Relaxed structures: I4/mmm TiAl3(112) on R-3c TeO3(01-12)

1 cell of TiAl3(112) on 1 of TeO3(01-12), with [11-1] along [2-1-10]; the film is strained by −3.4% and −4.0% in the plane and +0.7% along its normal. The learned potential PET-MAD placed the film on the substrate, for up to three pairs of terminations. DFT then relaxed up to 6 Å on each side of the interface, with the rest of the substrate held and the rest of the film rigid, and the same atoms of each slab alone.

The interface (18 Al, 36 O, 12 Te and 6 Ti atoms), relaxed in r2SCAN+rVV10:
72
Lattice="4.883 0 0 0 5.1811 0 0 0 48" pbc="T T F"
O 1.808 4.127 6.586
O 3.468 2.418 7.757
O 4.136 5.045 7.86
Te 2.454 4.055 8.261
Te 4.869 1.45 8.609
O 1.648 0.573 8.895
O 0.911 3.06 8.99
O 3.135 3.898 10.127
O 4.087 1.294 10.294
O 1.568 2.102 11.469
O 0.856 4.711 11.453
Te 0.004 1.151 12.042
Te 2.444 3.747 11.963
O 3.319 0.186 12.517
O 4.005 2.777 12.517
O 0.686 1.013 13.793
O 1.755 3.604 13.793
O 3.319 1.84 15.068
O 4.005 4.431 15.068
Te 0 0.869 15.567
Te 2.442 3.459 15.567
O 0.877 2.487 16.066
O 1.564 5.078 16.066
O 4.196 0.724 17.341
O 3.128 3.314 17.341
O 1.564 1.551 18.616
O 0.877 4.141 18.616
Te 0 0.579 19.115
Te 2.442 3.17 19.115
O 4.005 2.198 19.613
O 3.319 4.788 19.613
O 0.686 0.434 20.889
O 1.755 3.025 20.889
O 3.319 1.261 22.164
O 4.005 3.852 22.164
Te 0.006 0.289 22.663
Te 2.44 2.884 22.658
O 0.867 1.922 23.183
O 1.555 4.485 23.201
O 4.238 0.111 24.517
O 3.154 2.828 24.486
O 1.761 0.767 25.422
O 0.84 3.294 26.082
Te 2.589 2.341 26.221
Te 0.225 5.138 26.212
O 3.282 4.236 27.05
Al 2.816 4.323 28.741
O 4.535 2.29 28.891
Al 0.783 0.88 29.188
O 4.276 4.933 29.696
Al 0.675 3.328 29.984
Ti 3.066 1.743 30.072
Ti 4.251 4.777 32.016
Al 1.771 0.826 32.211
Al 4.27 2.187 32.291
Al 1.839 3.427 32.259
Al 3.21 0.831 34.519
Ti 0.769 2.122 34.519
Al 3.211 3.412 34.518
Al 0.769 4.712 34.519
Al 4.602 0.821 36.815
Al 2.16 2.122 36.816
Al 4.601 3.421 36.816
Ti 2.16 4.713 36.816
Al 1.112 0.83 39.119
Ti 3.563 2.123 39.127
Al 1.113 3.411 39.12
Al 3.526 4.712 39.089
Al 2.537 0.805 41.434
Al 2.537 3.444 41.436
Ti 0.043 4.715 41.353
Al 0.171 2.125 41.481

The strained slab of I4/mmm TiAl3(112) alone (18 Al and 6 Ti atoms), relaxed in r2SCAN+rVV10:
24
Lattice="4.883 0 0 0 5.1811 0 0 0 25.6" pbc="T T F"
Al 2.824 4.68 6.875
Al 0.438 0.824 7.013
Al 0.438 3.355 7.013
Ti 2.917 2.09 7.116
Al 1.835 0.787 9.325
Al 1.835 3.392 9.325
Ti 4.27 4.68 9.31
Al 4.298 2.089 9.367
Al 3.209 0.799 11.652
Ti 0.768 2.09 11.652
Al 3.21 3.38 11.652
Al 0.768 4.68 11.652
Al 4.601 0.789 13.949
Al 2.159 2.09 13.949
Al 4.601 3.389 13.949
Ti 2.16 4.681 13.949
Al 3.526 4.68 16.223
Al 1.112 0.798 16.253
Ti 3.563 2.091 16.261
Al 1.113 3.379 16.254
Ti 0.043 4.683 18.487
Al 2.537 0.773 18.568
Al 0.17 2.092 18.615
Al 2.537 3.411 18.57
